Relaxed point defects in Sc2GeO5 (C2/c)

Each is one defect in a periodic cell, named by the atoms that it adds and removes. Nearby atoms may have rearranged, and its site needn't be the most stable one. Unless it was free, the lattice is the bulk crystal's, which may come from another functional.

Ca in place of one Sc atom (CaGe12O60Sc23, charge +3), loosely relaxed in r2SCAN:
96
Lattice="0 10.491 0 -0.6483 0 10.6351 10.9181 0 0.0017" pbc="T T T"
O 0.33 7.144 0.273
Ge 7.125 1.165 0.498
O 5.611 2.107 0.466
Sc 9.147 6.782 0.603
Sc 5.329 6.748 0.716
Sc 10.727 1.418 0.756
O 1.789 2.148 0.817
O 7.238 7.418 0.787
Sc 3.652 1.41 0.913
O 8.626 1.827 1.137
O 3.281 7.152 1.099
O 5.386 4.736 1.183
O 8.806 4.757 1.201
O 0.163 9.902 1.203
O 3.447 9.929 1.231
O 6.916 10.055 1.224
Ge 1.622 6.642 1.304
O 1.525 4.918 1.431
O 9.304 8.005 2.312
O 3.767 2.79 2.436
Sc 7.258 8.573 2.604
Ge -0.155 8.92 2.633
O 10.719 2.433 2.659
Sc 1.707 3.293 2.653
Sc 8.785 3.272 2.708
Ge 5.26 3.729 2.654
O 5.356 7.72 2.665
Sc 3.524 8.527 2.748
O 1.29 7.748 2.774
O 6.726 2.779 2.949
O 5.071 4.721 4.115
O 9.009 4.738 4.113
O -0.198 9.895 4.092
O 3.503 10.034 4.078
O 7.187 10 4.122
O 1.628 4.738 4.213
O 7.39 7.106 4.193
O 1.827 1.883 4.267
O 8.783 2.097 4.529
O 3.381 7.347 4.497
Sc -0.214 1.427 4.578
Sc 5.366 6.677 4.571
Sc 6.834 1.525 4.659
Ge 3.301 1.126 4.835
Ge 8.84 6.345 4.834
Sc 1.446 6.727 4.758
O 10.355 7.25 4.788
O 4.797 2.029 4.866
O 5.479 8.425 5.768
Ge 6.981 9.337 5.783
O -0.082 3.155 5.873
Ge 1.407 4.072 5.861
Sc 3.474 8.91 5.945
Sc 8.795 3.671 5.992
Sc 4.945 3.782 6.081
O 1.505 8.326 6.131
Sc 10.458 8.986 6.074
O 6.845 3.092 6.152
O 2.894 3.336 6.446
O 8.447 8.576 6.376
O 3.117 0.422 6.495
O 6.727 0.423 6.533
O -0.301 0.47 6.524
O 8.627 5.717 6.505
O 5.228 5.754 6.54
O 1.25 5.661 6.667
O 3.572 7.711 7.646
O 8.9 2.389 7.678
Sc 2.963 1.795 7.926
Sc 6.833 1.885 7.932
Sc 1.542 7.287 7.899
Ge 10.403 1.484 7.982
Ge 5.078 6.821 7.952
Sc 8.531 7.167 8.006
O -0.438 7.963 7.957
O 4.836 2.729 8.065
O 0.996 2.383 8.242
O 6.517 7.815 8.204
O 2.922 4.354 9.158
O 2.238 5.51 9.201
O 10.222 0.472 9.429
O 8.657 5.656 9.4
O 5.064 5.852 9.445
O 6.742 0.513 9.474
O 6.924 3.354 9.504
O 1.599 8.66 9.472
O 3.133 0.605 9.56
Sc 5.033 3.861 9.845
O 8.519 8.358 9.821
Sc -0.463 8.993 9.836
Ca 0.769 3.919 9.973
Sc 6.566 8.98 9.961
O 9.727 3.041 10.145
O 4.513 8.499 10.098
Ge 8.352 4.099 10.182
Ge 3.024 9.412 10.152

Ca in place of one Sc atom (CaGe12O60Sc23, atomic moments summing to 0.9 μB), loosely relaxed in r2SCAN:
96
Lattice="0 10.491 0 -0.6483 0 10.6351 10.9181 0 0.0017" pbc="T T T"
Ge 7.239 1.115 0.495
Ge 1.805 6.422 0.521
O 0.291 7.323 0.533
Sc 3.694 1.572 0.642
O 5.758 2.046 0.552
Sc 5.294 6.714 0.739
Sc 9.182 6.785 0.661
Sc 10.757 1.482 0.761
O 7.227 7.354 0.791
O 1.756 2.076 0.864
O 3.273 7.202 1.093
O 8.687 1.844 1.162
O 5.501 4.736 1.22
O 8.896 4.755 1.221
O 0.048 9.976 1.193
O 3.495 10.019 1.203
O 7.044 10 1.207
O 1.584 4.876 1.321
O 9.268 8.034 2.349
O 3.806 2.806 2.354
Sc 1.761 3.315 2.571
Sc 7.227 8.536 2.605
Ge -0.155 8.946 2.62
O 10.744 2.48 2.686
Sc 8.827 3.299 2.719
Ge 5.29 3.716 2.661
O 5.307 7.723 2.664
Sc 3.387 8.571 2.706
O 6.784 2.824 3.004
O 1.335 8.046 2.963
O 1.623 4.746 4.148
O 5.055 4.736 4.101
O 3.53 10.043 4.094
O 7.133 10.006 4.113
O 10.541 9.969 4.066
O 9.056 4.754 4.15
O 7.344 7.082 4.207
O 1.875 1.916 4.265
Sc -0.153 1.427 4.54
O 3.369 7.365 4.514
O 8.852 2.13 4.556
Sc 5.296 6.713 4.566
Sc 6.881 1.55 4.662
Sc 1.417 6.803 4.651
Ge 3.342 1.139 4.84
O 4.845 2.044 4.815
O 10.299 7.266 4.798
Ge 8.801 6.358 4.86
Ge 1.536 4.145 5.814
O 5.439 8.451 5.807
Ge 6.937 9.356 5.778
O 0.056 3.155 6.011
Sc 8.837 3.691 5.999
Sc 3.408 8.943 5.961
Sc 10.42 8.98 6.035
O 6.912 3.132 6.108
Sc 4.996 3.789 6.056
O 1.446 8.39 6.084
O 2.974 3.387 6.449
O 8.382 8.564 6.385
O -0.371 0.463 6.477
O 3.167 0.478 6.502
O 6.764 0.455 6.532
O 8.608 5.718 6.531
O 5.194 5.76 6.537
O 1.298 5.725 6.556
O 8.901 2.419 7.647
O 3.502 7.713 7.655
Ge 10.322 1.434 7.93
Sc 6.882 1.924 7.943
O 5.001 2.743 7.949
Sc 1.458 7.247 7.938
Sc 3.134 1.907 8.02
O 0.949 2.373 8.007
Ge 4.969 6.775 7.982
Sc 8.505 7.174 8.039
O 10.421 8.019 7.965
O 6.463 7.684 8.28
O 3.244 0.449 9.413
O 10.233 0.495 9.404
O 4.752 5.746 9.413
O 8.675 5.685 9.436
O 6.793 0.486 9.452
O 6.976 3.355 9.548
O 1.421 5.944 9.468
O 1.544 8.705 9.517
O 3.084 3.042 9.772
O 8.496 8.356 9.833
Ca 1.012 3.81 9.865
Sc 4.953 3.763 9.904
Sc -0.486 9.006 9.889
Sc 6.544 8.929 9.975
O 9.851 3.1 10.124
O 4.514 8.432 10.111
Ge 8.434 4.094 10.191
Ge 3.026 9.361 10.181

Ca in place of one Sc atom (CaGe12O60Sc23, charge +2, atomic moments summing to 0.8 μB), loosely relaxed in r2SCAN:
96
Lattice="0 10.491 0 -0.6483 0 10.6351 10.9181 0 0.0017" pbc="T T T"
Ge 1.865 6.824 0.318
Ge 7.269 1.121 0.431
O 5.751 1.997 0.397
O 0.253 7.416 0.56
Sc 3.724 1.542 0.663
O 1.781 2.206 0.733
Sc 9.177 6.795 0.673
Sc 10.756 1.524 0.771
Sc 5.357 6.68 0.777
O 7.248 7.373 0.798
O 8.707 1.965 0.971
O 5.576 4.696 1.2
O 8.953 4.762 1.193
O 3.326 7.068 1.216
O 0.011 10.03 1.201
O 3.469 9.995 1.248
O 7.098 10.034 1.205
O 1.458 5.224 1.609
O 3.928 2.703 2.318
O 9.279 8.026 2.369
Ge 5.351 3.676 2.638
Sc 7.244 8.562 2.624
Ge 10.735 8.999 2.644
O 10.659 2.352 2.651
Sc 8.811 3.278 2.684
O 5.338 7.701 2.692
Ca 1.826 3.164 2.819
Sc 3.442 8.556 2.776
O 6.807 2.729 2.937
O 1.308 5.399 2.933
O 1.358 8.199 3.022
O 5.077 4.7 4.073
O 8.927 4.797 4.056
O 10.423 9.941 4.123
O 7.11 9.978 4.138
O 3.708 9.941 4.196
O 1.834 1.584 4.345
O 7.348 7.168 4.267
Sc -0.215 1.415 4.517
O 8.786 2.114 4.533
O 3.363 7.283 4.542
Sc 6.847 1.51 4.646
Sc 5.332 6.675 4.584
Sc 1.391 6.897 4.651
O 4.812 2.022 4.833
Ge 8.799 6.375 4.841
Ge 3.374 1.024 4.918
O 10.306 7.275 4.851
O -0.022 3.331 5.532
Ge 6.933 9.336 5.804
Sc 8.793 3.706 5.896
O 5.464 8.372 5.896
Sc 4.968 3.757 6.035
Sc 3.461 8.868 6.027
O 6.878 3.116 6.094
O 1.45 8.321 6.14
Sc 10.414 9.035 6.069
O 2.928 3.272 6.391
O 6.719 0.448 6.528
O -0.204 0.544 6.532
Ge 1.288 3.839 6.524
O 1.314 5.599 6.512
O 8.62 5.729 6.511
O 8.412 8.64 6.464
O 3.219 0.381 6.596
O 5.166 5.719 6.55
O 8.962 2.504 7.624
O 3.456 7.637 7.719
Ge 10.4 1.563 7.929
Sc 6.919 1.931 7.903
Sc 1.429 7.141 7.898
Sc 3.191 1.854 8.032
O 4.996 2.714 7.964
O 0.924 2.759 8.031
Ge 4.972 6.734 7.996
Sc 8.506 7.168 8.029
O -0.435 8.026 8.007
O 6.464 7.633 8.32
O 3.034 0.386 9.417
O 6.853 0.471 9.402
O -0.51 0.598 9.391
O 4.712 5.737 9.442
O 8.726 5.736 9.441
O 7.023 3.424 9.464
O 1.293 5.687 9.585
O 3.027 3.09 9.763
O 1.569 8.366 9.777
O 8.498 8.4 9.819
Sc 4.995 3.766 9.874
Sc -0.565 9.085 9.876
Sc 1.103 3.666 9.973
Sc 6.547 8.94 9.969
O 10.011 3.262 10.117
Ge 8.476 4.132 10.154
O 4.517 8.427 10.151
Ge 3.029 9.323 10.241

Ca in place of one Sc atom (CaGe24O120Sc47, charge -1), relaxed in r2SCAN:
192
Lattice="10.2698 0 10.6368 0.6483 10.491 -10.6351 -0.6483 10.491 10.6351" pbc="T T T"
O 0.692 9.966 -9.384
Ca 0.54 11.9 -6.021
Ge 4.029 11.626 -5.802
Sc 4.041 8.941 -4.651
O 0.615 13.779 -4.674
O 2.098 8.348 -4.515
O 1.943 5.697 -4.089
O 3.807 10.988 -4.129
O 0.384 10.87 -3.935
O 4.135 7.696 -2.96
Sc 2.087 7.182 -2.704
Sc 3.684 12.429 -2.608
O 1.646 12.886 -2.291
O 2 5.731 -1.2
O 3.859 10.951 -1.207
O 7.444 10.97 -1.193
O 1.991 16.22 -1.196
O 2.199 8.612 -1.088
O 3.69 13.615 -0.788
Sc 7.191 8.934 -0.653
Sc 0.153 9.02 -0.742
Sc 1.734 14.176 -0.652
Sc 5.621 14.261 -0.741
Sc 0.156 19.514 -0.721
Sc 1.738 3.689 -0.648
O 5.154 8.446 -0.505
Ge 3.66 9.362 -0.462
Ge 1.799 6.382 0.462
O 0.299 7.29 0.518
Ge 7.252 11.613 0.478
O 5.754 12.526 0.505
Ge 1.793 16.859 0.474
O 0.292 17.765 0.506
Sc 3.721 12.045 0.661
O 1.785 2.115 0.787
Sc 5.293 6.714 0.75
O 7.219 7.359 0.79
O 1.768 12.607 0.809
O 3.255 7.136 1.098
O 8.705 12.369 1.097
O 3.255 17.61 1.094
O 5.55 4.744 1.224
O 1.618 4.793 1.203
O 0.067 9.973 1.241
O 3.469 10.005 1.207
O 7.062 10.015 1.217
O 5.503 15.226 1.219
O 1.6 15.268 1.221
O 3.837 2.822 2.322
O 9.257 7.975 2.338
O 3.801 13.293 2.349
O -0.156 2.585 2.555
Sc 1.765 3.324 2.615
Sc 7.232 8.536 2.616
Sc 1.764 13.792 2.616
Ge 5.315 3.721 2.663
O 5.296 7.723 2.666
Sc 3.371 8.552 2.718
Ge 10.739 8.898 2.669
O -0.161 12.97 2.679
Sc 8.835 13.799 2.73
Ge 5.284 14.211 2.665
O 5.296 18.211 2.665
Sc 3.365 19.027 2.715
O 1.327 8.05 2.982
O 6.757 13.291 2.953
O 1.33 18.486 2.955
O 5.083 4.736 4.107
O 1.657 4.786 4.135
O 10.448 9.801 4.139
O 3.534 10.029 4.114
O 7.117 9.993 4.116
O 1.674 15.237 4.128
O 5.06 15.234 4.105
O 8.992 15.299 4.109
O 3.545 20.509 4.108
O 2.004 1.973 4.194
O 7.334 7.108 4.228
O 1.878 12.367 4.231
O 7.335 17.633 4.241
O 3.372 7.373 4.53
O 8.744 12.686 4.519
O 3.37 17.858 4.531
Sc 5.298 6.713 4.581
Sc -0.156 11.955 4.589
Sc 5.296 17.208 4.584
Sc 1.414 6.809 4.676
Sc 6.867 12.058 4.657
Sc 1.414 17.274 4.67
O 4.874 2.051 4.817
O 10.302 7.198 4.838
O 4.82 12.55 4.815
Ge 8.782 6.344 4.866
Ge 3.339 11.621 4.86
Ge 8.796 16.875 4.865
Ge 1.474 4.138 5.806
O 5.436 8.442 5.835
Ge 6.932 9.36 5.786
O -0.02 13.688 5.839
Ge 1.477 14.6 5.797
O 5.433 18.941 5.839
Sc 8.861 3.679 5.995
Sc 3.405 8.941 5.985
Sc 8.865 14.172 5.974
O 6.909 3.121 6.131
Sc 4.975 3.774 6.075
O 1.447 8.393 6.127
Sc 10.413 8.984 6.068
O 6.881 13.621 6.146
Sc 4.97 14.267 6.076
O 8.369 8.574 6.421
O 2.929 13.845 6.427
O 6.739 0.461 6.539
O 2.937 3.397 6.454
O 8.577 5.705 6.536
O 1.333 5.751 6.539
O 5.198 5.755 6.544
O 6.731 10.948 6.532
O 3.147 10.976 6.528
O 5.192 16.25 6.543
O 8.59 16.236 6.528
O -0.257 11 6.551
O 8.946 2.428 7.678
O 3.492 7.7 7.679
O 8.932 12.907 7.686
Sc 6.898 1.935 7.938
Sc 1.446 7.199 7.94
Sc 6.897 12.424 7.928
O 4.974 2.755 7.986
Ge 4.969 6.772 7.985
Sc 8.499 7.166 8.04
O -0.486 8.011 7.99
O 10.424 7.961 8.006
Ge -0.485 12.012 7.998
Ge 10.413 11.991 8.03
Sc 3.048 12.429 8.041
O 4.967 13.252 7.991
Ge 4.969 17.267 7.983
Sc 8.506 17.673 8.033
O 6.454 7.681 8.305
O 1.003 12.927 8.297
O 6.459 18.175 8.295
O 8.667 5.7 9.437
O 4.741 5.75 9.423
O 3.215 10.951 9.435
O 6.799 10.965 9.44
O 4.743 16.245 9.422
O 8.664 16.185 9.42
O 7.013 3.362 9.545
O 10.167 11.004 9.496
O 1.552 8.617 9.561
O 7.013 13.845 9.552
O 3.048 13.618 9.845
O 8.497 18.855 9.849
O 8.495 8.364 9.85
Sc 4.977 14.266 9.897
Sc 6.544 8.932 9.987
O 9.971 3.199 10.122
O 4.507 8.444 10.138
O 9.97 13.686 10.147
Ge 8.472 4.108 10.185
Ge 3.014 9.363 10.184
Ge 8.473 14.594 10.172
Ge 6.61 11.614 11.106
O 5.12 12.534 11.147
Sc 8.532 6.793 11.303
Sc 3.081 12.047 11.305
Sc 8.521 17.266 11.285
Sc 10.11 1.482 11.416
Sc 4.645 6.71 11.386
O 6.575 7.362 11.443
Sc 10.107 11.951 11.411
O 8.066 12.36 11.745
O 8.256 4.77 11.838
O 8.274 15.235 11.841
O 2.822 10.002 11.852
O 6.412 10.023 11.855
O 8.618 8.044 12.995
Sc 6.573 8.548 13.252
Ge 10.105 8.956 13.313
Sc 8.182 13.785 13.354
O 6.146 13.289 13.614
O 6.479 10.003 14.76
O 9.878 9.98 14.751
O 8.321 15.244 14.757
O 8.186 12.6 15.172
Sc 6.237 12.042 15.308
O 9.645 7.302 15.461
Ge 6.283 9.36 16.429
Sc 9.784 9.026 16.718
O 7.742 8.617 17.064
O 9.558 10.991 20.069

V in place of one Ge atom (Ge11O60Sc24V, charge +1), loosely relaxed in r2SCAN:
96
Lattice="0 10.491 0 -0.6483 0 10.6351 10.9181 0 0.0017" pbc="T T T"
Ge 7.257 1.123 0.472
O 5.764 2.044 0.51
Ge 1.796 6.367 0.468
O 0.303 7.286 0.512
Sc 3.739 1.549 0.658
Sc 10.744 1.464 0.739
Sc 5.3 6.705 0.746
Sc 9.18 6.791 0.663
O 1.77 2.112 0.797
O 7.227 7.361 0.799
O 8.715 1.874 1.103
O 3.253 7.124 1.089
O 5.512 4.728 1.218
O 1.611 4.773 1.214
O 8.937 4.751 1.2
O 0.06 9.982 1.216
O 3.479 10.004 1.199
O 7.059 10.02 1.21
O 3.813 2.786 2.356
O 9.27 8.038 2.358
Sc 1.773 3.262 2.563
Sc 7.223 8.547 2.609
O -0.154 2.474 2.661
Sc 8.827 3.306 2.707
Ge 5.296 3.716 2.661
O 5.294 7.724 2.661
Sc 3.379 8.549 2.697
Ge 10.75 8.961 2.65
O 6.786 2.808 2.98
O 1.323 8.05 2.965
O 5.059 4.734 4.101
O 1.682 4.774 4.141
O 9.017 4.777 4.115
O 3.503 10.029 4.102
O 7.125 10.004 4.118
O 10.545 9.974 4.101
O 7.338 7.117 4.223
O 1.88 1.941 4.267
O 8.838 2.123 4.533
O 3.362 7.367 4.522
Sc -0.166 1.444 4.553
Sc 5.3 6.713 4.57
Sc 1.408 6.86 4.64
Sc 6.873 1.545 4.653
Ge 3.337 1.129 4.844
O 4.83 2.048 4.825
O 10.299 7.284 4.832
Ge 8.798 6.372 4.85
O 0.007 3.258 5.805
V 1.485 4.132 5.75
O 5.432 8.452 5.821
Ge 6.931 9.364 5.788
Sc 8.83 3.698 5.982
Sc 3.408 8.939 5.979
O 6.907 3.126 6.114
Sc 5.004 3.782 6.066
O 1.443 8.342 6.125
Sc 10.423 9.026 6.077
O 2.916 3.411 6.405
O 8.393 8.616 6.416
O -0.249 0.525 6.524
O 3.138 0.493 6.514
O 6.738 0.469 6.526
O 1.267 5.636 6.527
O 8.608 5.731 6.521
O 5.194 5.755 6.536
O 8.959 2.445 7.65
O 3.481 7.674 7.659
Sc 6.902 1.932 7.935
Ge -0.484 1.519 7.984
Sc 3.053 1.914 8.045
O 4.964 2.763 7.966
Ge 4.975 6.769 7.981
Sc 1.447 7.229 7.969
Sc 8.499 7.184 8.032
O -0.48 8.011 7.98
O 1.004 2.445 8.269
O 6.46 7.687 8.284
O 3.217 0.457 9.427
O 6.8 0.485 9.437
O 10.209 0.503 9.42
O 1.331 5.732 9.425
O 4.748 5.749 9.418
O 8.674 5.709 9.427
O 7.017 3.365 9.533
O 1.557 8.622 9.537
O 3.041 3.117 9.836
O 8.502 8.365 9.842
Sc 4.977 3.776 9.891
Sc -0.496 9.017 9.901
Sc 1.087 3.687 9.965
Sc 6.547 8.933 9.978
O 9.972 3.194 10.122
O 4.512 8.434 10.119
Ge 8.476 4.115 10.163
Ge 3.025 9.355 10.172

V in place of one Ge atom (Ge11O60Sc24V, charge -1, atomic moments summing to 1.8 μB), loosely relaxed in r2SCAN:
96
Lattice="0 10.491 0 -0.6483 0 10.6351 10.9181 0 0.0017" pbc="T T T"
Ge 1.803 6.373 0.44
Ge 7.256 1.121 0.477
O 5.763 2.038 0.524
O 0.302 7.281 0.49
Sc 10.767 1.46 0.746
Sc 3.72 1.55 0.661
Sc 9.19 6.803 0.661
O 1.771 2.109 0.78
Sc 5.288 6.718 0.76
O 7.228 7.358 0.803
O 8.72 1.86 1.107
O 1.589 4.768 1.146
O 3.251 7.114 1.109
O 5.517 4.742 1.237
O 8.95 4.76 1.206
O 0.062 9.974 1.21
O 3.468 9.999 1.201
O 7.057 10.018 1.218
O 3.799 2.809 2.35
O 9.271 8.055 2.344
Sc 1.757 3.35 2.597
Sc 7.223 8.543 2.616
O -0.154 2.476 2.656
Sc 8.828 3.295 2.71
Ge 5.287 3.718 2.675
O 5.291 7.738 2.662
Sc 3.343 8.562 2.725
Ge -0.159 8.97 2.665
O 6.779 2.807 2.968
O 1.323 8.061 2.968
O 1.652 4.851 3.95
O 5.075 4.74 4.113
O 8.972 4.777 4.101
O 7.128 10.001 4.118
O 10.531 9.993 4.102
O 3.433 10.085 4.106
O 7.334 7.122 4.224
O 1.873 2.038 4.356
O 8.801 2.105 4.492
O 3.372 7.391 4.524
Sc -0.183 1.5 4.598
Sc 5.285 6.719 4.578
Sc 6.864 1.551 4.664
Sc 1.411 6.744 4.676
O 4.848 2.042 4.786
O 10.284 7.288 4.806
Ge 3.326 1.18 4.901
Ge 8.794 6.367 4.851
V 1.527 3.97 5.631
O -0.131 3.161 5.841
O 5.428 8.461 5.814
Ge 6.93 9.361 5.787
Sc 8.862 3.685 5.982
Sc 3.383 8.95 5.976
O 6.908 3.091 6.129
Sc 4.987 3.775 6.093
O 1.443 8.407 6.119
Sc 10.439 9.016 6.054
O 8.388 8.613 6.415
O -0.277 0.496 6.54
O 3.18 0.485 6.549
O 6.734 0.458 6.534
O 3.062 3.324 6.467
O 1.35 5.711 6.46
O 8.584 5.732 6.519
O 5.227 5.764 6.542
O 8.937 2.431 7.692
O 3.492 7.688 7.658
Sc 6.914 1.931 7.941
Sc 1.442 7.124 7.853
Ge -0.483 1.527 7.972
Sc 3.077 1.971 8.032
O 5.023 2.756 8.035
Ge 4.972 6.773 7.981
Sc 8.505 7.186 8.021
O 10.423 7.99 7.967
O 1.013 2.416 8.287
O 6.456 7.697 8.289
O 3.219 0.466 9.438
O 6.8 0.471 9.447
O 10.21 0.498 9.413
O 1.351 5.724 9.412
O 8.665 5.71 9.425
O 4.762 5.755 9.426
O 1.558 8.595 9.535
O 7.028 3.356 9.571
O 8.501 8.367 9.84
O 3.055 3.133 9.856
Sc 1.095 3.686 9.949
Sc 4.986 3.775 9.909
Sc -0.472 9.008 9.868
Sc 6.545 8.927 9.984
O 9.975 3.191 10.124
O 4.507 8.443 10.137
Ge 8.489 4.117 10.172
Ge 3.007 9.36 10.162

V in place of one Ge atom (Ge11O60Sc24V, charge -3, atomic moments summing to 1.9 μB), loosely relaxed in r2SCAN:
96
Lattice="0 10.491 0 -0.6483 0 10.6351 10.9181 0 0.0017" pbc="T T T"
Ge 7.224 1.135 0.53
Ge 1.75 6.418 0.54
O 5.719 2.044 0.556
Sc 3.685 1.534 0.666
Sc 5.278 6.694 0.684
Sc 9.088 6.848 0.695
O 0.262 7.354 0.677
O 7.154 7.359 0.668
Sc 10.718 1.46 0.765
O 1.738 2.135 0.808
O 3.259 7.204 0.976
O 8.687 1.897 1.137
O 5.516 4.718 1.247
O 8.902 4.78 1.197
O 0.066 10.03 1.178
O 3.47 10.004 1.234
O 7.04 10.013 1.203
O 1.656 4.804 1.268
O 9.084 8.02 2.345
O 3.793 2.77 2.354
Sc 1.763 3.279 2.638
O 5.274 7.661 2.635
V -0.12 8.753 2.598
O 10.747 2.518 2.671
Sc 8.822 3.351 2.739
Ge 5.288 3.68 2.663
Sc 3.412 8.504 2.744
Sc 7.161 8.55 2.669
O 1.51 7.863 2.949
O 6.779 2.779 2.984
O 5.007 4.669 4.1
O 9.033 4.81 4.133
O 7.286 6.906 4.076
O 3.531 9.972 4.144
O 10.634 9.989 4.081
O 1.88 1.823 4.223
O 1.694 4.699 4.158
O 7.07 9.926 4.257
Sc -0.181 1.418 4.538
O 8.813 2.116 4.51
Sc 5.324 6.638 4.642
Sc 1.49 6.75 4.643
O 10.402 7.239 4.593
O 3.429 7.315 4.573
Sc 6.879 1.466 4.664
O 4.829 1.971 4.817
Ge 8.814 6.481 4.847
Ge 3.328 1.064 4.882
O -0.04 3.165 5.838
Ge 1.447 4.085 5.83
O 5.47 8.395 5.826
Sc 8.844 3.734 5.946
O 8.547 8.34 5.94
Sc 10.505 9.02 5.91
Sc 3.458 8.839 6.034
O 6.895 3.154 6.112
Sc 4.945 3.746 6.059
O 1.467 8.325 6.085
Ge 6.99 9.297 6.078
O 2.899 3.293 6.423
O -0.302 0.497 6.536
O 6.835 0.54 6.526
O 5.063 5.668 6.512
O 8.675 5.765 6.509
O 3.141 0.434 6.558
O 1.25 5.67 6.574
O 8.946 2.503 7.674
O 3.441 7.609 7.684
Sc 6.904 1.993 7.939
Sc 1.443 7.197 7.937
O 10.421 8.086 7.948
O 7.137 8.845 7.879
Ge 10.408 1.544 7.955
O 4.947 2.724 7.994
Sc 8.542 7.336 7.969
Sc 3.029 1.911 8.051
Ge 5.111 6.767 8.063
O 0.977 2.452 8.302
O 10.161 0.551 9.406
O 8.651 5.789 9.401
O 3.148 0.448 9.454
O 6.788 0.591 9.477
O 6.986 3.457 9.527
O 4.474 5.658 9.473
O 1.175 5.77 9.492
O 1.508 8.646 9.544
Sc 6.565 8.988 9.838
O 2.996 3.099 9.851
Sc 4.923 3.785 9.904
O 8.524 8.373 9.93
Sc 1.056 3.716 10.001
Sc -0.512 9.076 9.951
Ge 8.458 4.202 10.14
O 4.521 8.506 10.1
O 9.945 3.261 10.153
Ge 2.987 9.33 10.207

V in place of one Ge atom (Ge11O60Sc24V, charge -2, atomic moments summing to 1 μB), loosely relaxed in r2SCAN:
96
Lattice="0 10.491 0 -0.6483 0 10.6351 10.9181 0 0.0017" pbc="T T T"
Ge 7.223 1.15 0.531
Ge 1.767 6.38 0.492
O 5.717 2.053 0.554
Sc 3.691 1.535 0.658
Sc 5.285 6.693 0.692
Sc 9.108 6.826 0.681
O 0.284 7.319 0.661
O 7.182 7.367 0.722
Sc 10.712 1.471 0.77
O 1.732 2.11 0.803
O 8.691 1.904 1.138
O 3.244 7.148 1.055
O 5.521 4.72 1.245
O 1.635 4.774 1.232
O 8.912 4.775 1.208
O 0.053 9.995 1.231
O 3.466 9.999 1.208
O 7.044 10.028 1.212
O 3.791 2.769 2.348
O 9.165 8.13 2.324
Sc 1.765 3.276 2.623
O 5.28 7.708 2.637
V -0.143 8.824 2.641
O 10.744 2.502 2.674
Ge 5.29 3.678 2.658
Sc 3.424 8.536 2.728
Sc 7.144 8.582 2.675
Sc 8.814 3.352 2.751
O 6.78 2.775 2.984
O 1.429 8.039 2.987
O 7.308 6.924 4.04
O 1.679 4.71 4.132
O 5.015 4.679 4.089
O 3.538 9.986 4.129
O 10.608 9.972 4.068
O 1.874 1.827 4.22
O 9.029 4.804 4.154
O 7.087 9.927 4.267
O 8.818 2.111 4.519
O 3.402 7.323 4.528
Sc -0.182 1.448 4.554
Sc 5.319 6.647 4.623
O 10.383 7.244 4.598
Sc 6.875 1.468 4.67
Sc 1.47 6.752 4.653
O 4.83 1.982 4.813
Ge 3.329 1.078 4.875
Ge 8.8 6.47 4.868
O -0.035 3.165 5.831
Ge 1.453 4.085 5.803
O 5.465 8.394 5.812
Sc 8.841 3.725 5.965
O 8.535 8.323 5.959
Sc 3.459 8.848 6.018
Sc 10.488 8.996 5.967
O 6.898 3.151 6.115
Sc 4.949 3.755 6.052
O 1.46 8.323 6.082
Ge 6.982 9.295 6.089
O 2.899 3.3 6.41
O 3.136 0.433 6.544
O -0.315 0.48 6.533
O 6.817 0.535 6.529
O 1.257 5.681 6.534
O 5.056 5.683 6.494
O 8.66 5.759 6.528
O 8.947 2.477 7.681
O 3.456 7.621 7.673
Sc 6.894 1.989 7.941
Sc 1.473 7.185 7.926
O 7.127 8.851 7.894
Ge 10.403 1.514 7.969
Sc 3.033 1.912 8.035
O 4.945 2.735 7.989
Sc 8.517 7.328 7.982
O 10.422 8.081 7.959
Ge 5.123 6.762 8.056
O 0.974 2.422 8.295
O 3.168 0.446 9.434
O 10.182 0.517 9.428
O 8.653 5.781 9.427
O 6.793 0.59 9.485
O 6.981 3.453 9.532
O 1.205 5.741 9.45
O 4.471 5.672 9.479
O 1.532 8.602 9.561
O 2.993 3.089 9.844
Sc 4.916 3.793 9.898
O 8.535 8.361 9.938
Sc -0.493 9.037 9.937
Sc 6.573 8.998 9.858
Sc 1.053 3.685 9.985
O 4.532 8.491 10.115
O 9.936 3.234 10.153
Ge 8.453 4.182 10.154
Ge 3.007 9.336 10.179
